Relaxed structures: CaTaN2

In CaTaN2, every Ca atom was replaced by Mg, Sr or Ba. Each began in the structure of CaTaN2, and the atoms and the lattice relaxed within its symmetry.

CaTaN2 (R-3m), relaxed in BEEF-vdW (VASP):
{"group": "R-3m", "cell": {"a": 3.183, "c": 16.754}, "sites": [["Ca", "3a", 0, 0, 0], ["N", "6c", 0, 0, 0.2379], ["Ta", "3b", 0, 0, 0.5]]}

CaTaN2 (R-3m), relaxed in r2SCAN+D3(BJ) (our DFT code):
{"group": "R-3m", "cell": {"a": 3.152, "c": 16.566}, "sites": [["Ca", "3a", 0, 0, 0], ["N", "6c", 0, 0, 0.2377], ["Ta", "3b", 0, 0, 0.5]]}

CaTaN2 (R-3m), relaxed in HISS (our DFT code):
{"group": "R-3m", "cell": {"a": 3.145, "c": 16.596}, "sites": [["Ca", "3a", 0, 0, 0], ["N", "6c", 0, 0, 0.2373], ["Ta", "3b", 0, 0, 0.5]]}

CaTaN2 (R-3m), relaxed in HSE06 (our DFT code):
{"group": "R-3m", "cell": {"a": 3.153, "c": 16.631}, "sites": [["Ca", "3a", 0, 0, 0], ["N", "6c", 0, 0, 0.2376], ["Ta", "3b", 0, 0, 0.5]]}

CaTaN2 (R-3m), relaxed in optB88-vdW (CP2K):
{"group": "R-3m", "cell": {"a": 3.176, "c": 16.656}, "sites": [["Ca", "3a", 0, 0, 0], ["N", "6c", 0, 0, 0.2372], ["Ta", "3b", 0, 0, 0.5]]}

MgTaN2 (R-3m), relaxed in r2SCAN (our DFT code):
{"group": "R-3m", "cell": {"a": 3.044, "c": 15.505}, "sites": [["Mg", "3a", 0, 0, 0], ["N", "6c", 0, 0, 0.2478], ["Ta", "3b", 0, 0, 0.5]]}

MgTaN2 (R-3m), relaxed in BEEF-vdW (VASP):
{"group": "R-3m", "cell": {"a": 3.061, "c": 15.642}, "sites": [["Mg", "3a", 0, 0, 0], ["N", "6c", 0, 0, 0.2482], ["Ta", "3b", 0, 0, 0.5]]}

MgTaN2 (R-3m), relaxed in r2SCAN+D3(BJ) (our DFT code):
{"group": "R-3m", "cell": {"a": 3.033, "c": 15.434}, "sites": [["Mg", "3a", 0, 0, 0], ["N", "6c", 0, 0, 0.2481], ["Ta", "3b", 0, 0, 0.5]]}

MgTaN2 (R-3m), relaxed in HISS (our DFT code):
{"group": "R-3m", "cell": {"a": 3.029, "c": 15.439}, "sites": [["Mg", "3a", 0, 0, 0], ["N", "6c", 0, 0, 0.2473], ["Ta", "3b", 0, 0, 0.5]]}

MgTaN2 (R-3m), relaxed in HSE06 (our DFT code):
{"group": "R-3m", "cell": {"a": 3.037, "c": 15.482}, "sites": [["Mg", "3a", 0, 0, 0], ["N", "6c", 0, 0, 0.2476], ["Ta", "3b", 0, 0, 0.5]]}

SrTaN2 (R-3m), relaxed in r2SCAN (our DFT code):
{"group": "R-3m", "cell": {"a": 3.221, "c": 17.593}, "sites": [["N", "6c", 0, 0, 0.2315], ["Sr", "3a", 0, 0, 0], ["Ta", "3b", 0, 0, 0.5]]}

SrTaN2 (R-3m), relaxed in BEEF-vdW (VASP):
{"group": "R-3m", "cell": {"a": 3.246, "c": 17.702}, "sites": [["N", "6c", 0, 0, 0.2316], ["Sr", "3a", 0, 0, 0], ["Ta", "3b", 0, 0, 0.5]]}

SrTaN2 (R-3m), relaxed in r2SCAN+D3(BJ) (our DFT code):
{"group": "R-3m", "cell": {"a": 3.209, "c": 17.534}, "sites": [["N", "6c", 0, 0, 0.2317], ["Sr", "3a", 0, 0, 0], ["Ta", "3b", 0, 0, 0.5]]}

SrTaN2 (R-3m), relaxed in HISS (our DFT code):
{"group": "R-3m", "cell": {"a": 3.198, "c": 17.532}, "sites": [["N", "6c", 0, 0, 0.2314], ["Sr", "3a", 0, 0, 0], ["Ta", "3b", 0, 0, 0.5]]}

SrTaN2 (R-3m), relaxed in HSE06 (our DFT code):
{"group": "R-3m", "cell": {"a": 3.207, "c": 17.558}, "sites": [["N", "6c", 0, 0, 0.2317], ["Sr", "3a", 0, 0, 0], ["Ta", "3b", 0, 0, 0.5]]}

BaTaN2 (R-3m), relaxed in PBEsol (our DFT code):
{"group": "R-3m", "cell": {"a": 3.224, "c": 18.732}, "sites": [["Ba", "3a", 0, 0, 0], ["N", "6c", 0, 0, 0.2253], ["Ta", "3b", 0, 0, 0.5]]}

BaTaN2 (R-3m), relaxed in BEEF-vdW (VASP):
{"group": "R-3m", "cell": {"a": 3.278, "c": 18.982}, "sites": [["Ba", "3a", 0, 0, 0], ["N", "6c", 0, 0, 0.2247], ["Ta", "3b", 0, 0, 0.5]]}

BaTaN2 (R-3m), relaxed in r2SCAN+D3(BJ) (our DFT code):
{"group": "R-3m", "cell": {"a": 3.239, "c": 18.873}, "sites": [["Ba", "3a", 0, 0, 0], ["N", "6c", 0, 0, 0.2245], ["Ta", "3b", 0, 0, 0.5]]}

BaTaN2 (R-3m), relaxed in HISS (our DFT code):
{"group": "R-3m", "cell": {"a": 3.231, "c": 18.834}, "sites": [["Ba", "3a", 0, 0, 0], ["N", "6c", 0, 0, 0.2239], ["Ta", "3b", 0, 0, 0.5]]}

BaTaN2 (R-3m), relaxed in HSE06 (our DFT code):
{"group": "R-3m", "cell": {"a": 3.239, "c": 18.818}, "sites": [["Ba", "3a", 0, 0, 0], ["N", "6c", 0, 0, 0.2245], ["Ta", "3b", 0, 0, 0.5]]}

BaTaN2 (R-3m), relaxed in optB88-vdW (CP2K):
{"group": "R-3m", "cell": {"a": 3.287, "c": 19.076}, "sites": [["Ba", "3a", 0, 0, 0], ["N", "6c", 0, 0, 0.2226], ["Ta", "3b", 0, 0, 0.5]]}

SrTaN2 (R-3m), held on the lattice of CaTaN2, relaxed in r2SCAN (our DFT code):
{"group": "R-3m", "cell": {"a": 3.164, "c": 16.633}, "sites": [["N", "6c", 0, 0, 0.233], ["Sr", "3a", 0, 0, 0], ["Ta", "3b", 0, 0, 0.5]]}

SrTaN2 (R-3m), held on the lattice of CaTaN2, relaxed in BEEF-vdW (VASP):
{"group": "R-3m", "cell": {"a": 3.183, "c": 16.754}, "sites": [["N", "6c", 0, 0, 0.2332], ["Sr", "3a", 0, 0, 0], ["Ta", "3b", 0, 0, 0.5]]}

SrTaN2 (R-3m), held on the lattice of CaTaN2, relaxed in r2SCAN+D3(BJ) (our DFT code):
{"group": "R-3m", "cell": {"a": 3.152, "c": 16.566}, "sites": [["N", "6c", 0, 0, 0.2332], ["Sr", "3a", 0, 0, 0], ["Ta", "3b", 0, 0, 0.5]]}

SrTaN2 (R-3m), held on the lattice of CaTaN2, relaxed in HISS (our DFT code):
{"group": "R-3m", "cell": {"a": 3.145, "c": 16.594}, "sites": [["N", "6c", 0, 0, 0.2329], ["Sr", "3a", 0, 0, 0], ["Ta", "3b", 0, 0, 0.5]]}

SrTaN2 (R-3m), held on the lattice of CaTaN2, relaxed in HSE06 (our DFT code):
{"group": "R-3m", "cell": {"a": 3.153, "c": 16.629}, "sites": [["N", "6c", 0, 0, 0.2332], ["Sr", "3a", 0, 0, 0], ["Ta", "3b", 0, 0, 0.5]]}
